Relaxed structures: LiCa3SbO6

In LiCa3SbO6, one Ca atom in 12 was replaced by Na or Zn. All runs used one cell of 44 atoms, in which the atoms and the lattice relaxed.

LiCa3SbO6 (R-3c), relaxed in r2SCAN:
{"group": "R-3c", "cell": {"a": 9.387, "c": 10.824}, "sites": [["Ca", "18e", 0, 0.3458, 0.25], ["Li", "6a", 0, 0, 0.25], ["O", "36f", 0.0332, 0.1864, 0.3945], ["Sb", "6b", 0, 0, 0]]}

LiCa3SbO6 (R-3c), relaxed in PBEsol:
{"group": "R-3c", "cell": {"a": 9.361, "c": 10.805}, "sites": [["Ca", "18e", 0, 0.3453, 0.25], ["Li", "6a", 0, 0, 0.25], ["O", "36f", 0.0343, 0.1881, 0.3941], ["Sb", "6b", 0, 0, 0]]}

LiCa3SbO6 (R-3c), relaxed in r2SCAN+D3(BJ)-ATM:
{"group": "R-3c", "cell": {"a": 9.351, "c": 10.785}, "sites": [["Ca", "18e", 0, 0.3471, 0.25], ["Li", "6a", 0, 0, 0.25], ["O", "36f", 0.0325, 0.1864, 0.3941], ["Sb", "6b", 0, 0, 0]]}

Na substituting for Ca in LiCa3SbO6 (R-3c), 1 in 12, spin-polarized, relaxed in r2SCAN:
{"group": "C2", "cell": {"a": 15.428, "b": 9.383, "c": 9.029, "beta": 122.42}, "sites": [["Ca", "2a", 0, 0.5281, 0], ["Ca", "4c", 0.0765, 0.1993, 0.9019], ["Ca", "4c", 0.0769, 0.7064, 0.4069], ["Ca", "4c", 0.1715, 0.0493, 0.3465], ["Ca", "4c", 0.1733, 0.5468, 0.8468], ["Ca", "4c", 0.2499, 0.2214, 0.7487], ["Li", "2a", 0, 0.8745, 0], ["Li", "2b", 0, 0.3552, 0.5], ["Li", "4c", 0.2477, 0.8768, 0.7462], ["Na", "2b", 0, 0.0323, 0.5], ["O", "4c", 0.0184, 0.9374, 0.2458], ["O", "4c", 0.0218, 0.4332, 0.761], ["O", "4c", 0.0885, 0.7051, 0.9622], ["O", "4c", 0.0912, 0.2081, 0.4618], ["O", "4c", 0.1014, 0.7618, 0.6732], ["O", "4c", 0.1019, 0.2682, 0.1676], ["O", "4c", 0.1497, 0.4872, 0.5803], ["O", "4c", 0.152, 0.9827, 0.0856], ["O", "4c", 0.1592, 0.5492, 0.289], ["O", "4c", 0.1702, 0.041, 0.8018], ["O", "4c", 0.2281, 0.82, 0.4954], ["O", "4c", 0.2292, 0.3092, 0.988], ["Sb", "4c", 0.125, 0.3774, 0.3744], ["Sb", "4c", 0.1255, 0.8745, 0.8761]]}

Na substituting for Ca in LiCa3SbO6 (R-3c), 1 in 12, spin-polarized, relaxed in PBEsol:
{"group": "C2", "cell": {"a": 15.404, "b": 9.355, "c": 9.014, "beta": 122.46}, "sites": [["Ca", "2a", 0, 0.5283, 0], ["Ca", "4c", 0.0769, 0.1992, 0.9028], ["Ca", "4c", 0.0772, 0.7068, 0.4073], ["Ca", "4c", 0.1713, 0.0492, 0.3459], ["Ca", "4c", 0.1731, 0.5467, 0.8468], ["Ca", "4c", 0.2498, 0.7209, 0.2507], ["Li", "2a", 0, 0.8731, 0], ["Li", "2b", 0, 0.3554, 0.5], ["Li", "4c", 0.2484, 0.8772, 0.7477], ["Na", "2b", 0, 0.0319, 0.5], ["O", "4c", 0.0192, 0.9373, 0.245], ["O", "4c", 0.0229, 0.4322, 0.7618], ["O", "4c", 0.0891, 0.7036, 0.9637], ["O", "4c", 0.0925, 0.2071, 0.4639], ["O", "4c", 0.1006, 0.7605, 0.672], ["O", "4c", 0.1016, 0.2671, 0.1665], ["O", "4c", 0.15, 0.4891, 0.5812], ["O", "4c", 0.153, 0.9836, 0.0873], ["O", "4c", 0.1583, 0.5508, 0.2873], ["O", "4c", 0.1703, 0.0421, 0.8016], ["O", "4c", 0.2269, 0.8211, 0.4949], ["O", "4c", 0.2282, 0.3091, 0.9874], ["Sb", "4c", 0.1251, 0.3776, 0.3746], ["Sb", "4c", 0.1256, 0.8744, 0.8763]]}

Na substituting for Ca in LiCa3SbO6 (R-3c), 1 in 12, spin-polarized, relaxed in r2SCAN+D3(BJ)-ATM:
{"group": "C2", "cell": {"a": 15.371, "b": 9.351, "c": 8.992, "beta": 122.45}, "sites": [["Ca", "2a", 0, 0.5269, 0], ["Ca", "4c", 0.0757, 0.1987, 0.9002], ["Ca", "4c", 0.0761, 0.7057, 0.4055], ["Ca", "4c", 0.1723, 0.0497, 0.348], ["Ca", "4c", 0.174, 0.5475, 0.8483], ["Ca", "4c", 0.2499, 0.2227, 0.7485], ["Li", "2a", 0, 0.8752, 0], ["Li", "2b", 0, 0.3571, 0.5], ["Li", "4c", 0.2478, 0.8759, 0.7462], ["Na", "2b", 0, 0.0312, 0.5], ["O", "4c", 0.0187, 0.9384, 0.2469], ["O", "4c", 0.022, 0.4341, 0.7614], ["O", "4c", 0.0877, 0.705, 0.9612], ["O", "4c", 0.0903, 0.2076, 0.4607], ["O", "4c", 0.1016, 0.762, 0.6724], ["O", "4c", 0.102, 0.2685, 0.1668], ["O", "4c", 0.1495, 0.4865, 0.5812], ["O", "4c", 0.1517, 0.9824, 0.086], ["O", "4c", 0.16, 0.5493, 0.2899], ["O", "4c", 0.1708, 0.0414, 0.8023], ["O", "4c", 0.228, 0.8189, 0.4949], ["O", "4c", 0.2291, 0.3086, 0.988], ["Sb", "4c", 0.125, 0.3773, 0.3744], ["Sb", "4c", 0.1254, 0.8746, 0.8758]]}

Zn substituting for Ca in LiCa3SbO6 (R-3c), 1 in 12, relaxed in r2SCAN:
{"group": "C2", "cell": {"a": 15.457, "b": 9.364, "c": 9.056, "beta": 122.39}, "sites": [["Ca", "2a", 0, 0.5333, 0], ["Ca", "4c", 0.0761, 0.2067, 0.9029], ["Ca", "4c", 0.0793, 0.7065, 0.4113], ["Ca", "4c", 0.1694, 0.0414, 0.336], ["Ca", "4c", 0.1715, 0.5471, 0.8459], ["Ca", "4c", 0.2453, 0.2154, 0.7403], ["Li", "2a", 0, 0.8531, 0], ["Li", "2b", 0, 0.4129, 0.5], ["Li", "4c", 0.2472, 0.3512, 0.2462], ["O", "4c", 0.02, 0.4372, 0.7537], ["O", "4c", 0.0258, 0.9125, 0.2319], ["O", "4c", 0.089, 0.1951, 0.4456], ["O", "4c", 0.0988, 0.7532, 0.6746], ["O", "4c", 0.1001, 0.27, 0.1651], ["O", "4c", 0.1026, 0.7048, 0.9826], ["O", "4c", 0.1289, 0.0501, 0.7442], ["O", "4c", 0.1478, 0.4739, 0.5839], ["O", "4c", 0.1569, 0.9986, 0.073], ["O", "4c", 0.1595, 0.5492, 0.2931], ["O", "4c", 0.2304, 0.3279, 0.0105], ["O", "4c", 0.2313, 0.8138, 0.4984], ["Sb", "4c", 0.1207, 0.8766, 0.8687], ["Sb", "4c", 0.1245, 0.3756, 0.3724], ["Zn", "2b", 0, 0.0868, 0.5]]}

Zn substituting for Ca in LiCa3SbO6 (R-3c), 1 in 12, relaxed in PBEsol:
{"group": "C2", "cell": {"a": 15.431, "b": 9.333, "c": 9.059, "beta": 122.42}, "sites": [["Ca", "2a", 0, 0.5336, 0], ["Ca", "4c", 0.0766, 0.2074, 0.9038], ["Ca", "4c", 0.0794, 0.7074, 0.4119], ["Ca", "4c", 0.1687, 0.0408, 0.334], ["Ca", "4c", 0.1713, 0.5466, 0.8454], ["Ca", "4c", 0.2456, 0.2141, 0.7399], ["Li", "2a", 0, 0.8515, 0], ["Li", "2b", 0, 0.4152, 0.5], ["Li", "4c", 0.2477, 0.3488, 0.2467], ["O", "4c", 0.0212, 0.4354, 0.7533], ["O", "4c", 0.0266, 0.9109, 0.2311], ["O", "4c", 0.0918, 0.1927, 0.4478], ["O", "4c", 0.0987, 0.7521, 0.6739], ["O", "4c", 0.0999, 0.2692, 0.1643], ["O", "4c", 0.1036, 0.703, 0.9837], ["O", "4c", 0.1279, 0.0521, 0.7433], ["O", "4c", 0.1482, 0.4753, 0.5848], ["O", "4c", 0.1572, 0.5519, 0.2909], ["O", "4c", 0.1574, 0.0001, 0.0736], ["O", "4c", 0.2295, 0.3287, 0.0105], ["O", "4c", 0.2299, 0.8161, 0.4984], ["Sb", "4c", 0.1208, 0.8767, 0.8688], ["Sb", "4c", 0.1247, 0.376, 0.3725], ["Zn", "2b", 0, 0.0893, 0.5]]}

Zn substituting for Ca in LiCa3SbO6 (R-3c), 1 in 12, relaxed in r2SCAN+D3(BJ)-ATM:
{"group": "C2", "cell": {"a": 15.401, "b": 9.333, "c": 9.009, "beta": 122.43}, "sites": [["Ca", "2a", 0, 0.5321, 0], ["Ca", "4c", 0.0753, 0.2057, 0.9013], ["Ca", "4c", 0.0787, 0.7053, 0.4097], ["Ca", "4c", 0.1705, 0.0426, 0.3385], ["Ca", "4c", 0.1722, 0.5479, 0.8471], ["Ca", "4c", 0.2453, 0.2177, 0.7415], ["Li", "2a", 0, 0.8545, 0], ["Li", "2b", 0, 0.4102, 0.5], ["Li", "4c", 0.2478, 0.3538, 0.2468], ["O", "4c", 0.0198, 0.4391, 0.7542], ["O", "4c", 0.0261, 0.9144, 0.2341], ["O", "4c", 0.0874, 0.1959, 0.4445], ["O", "4c", 0.099, 0.7531, 0.6737], ["O", "4c", 0.0999, 0.2699, 0.1641], ["O", "4c", 0.1011, 0.7049, 0.9815], ["O", "4c", 0.1305, 0.0494, 0.7448], ["O", "4c", 0.1483, 0.4736, 0.5849], ["O", "4c", 0.1565, 0.998, 0.0738], ["O", "4c", 0.1614, 0.5484, 0.2939], ["O", "4c", 0.2301, 0.3259, 0.0082], ["O", "4c", 0.2312, 0.8121, 0.4979], ["Sb", "4c", 0.1207, 0.8764, 0.8686], ["Sb", "4c", 0.1247, 0.3756, 0.3723], ["Zn", "2b", 0, 0.0836, 0.5]]}
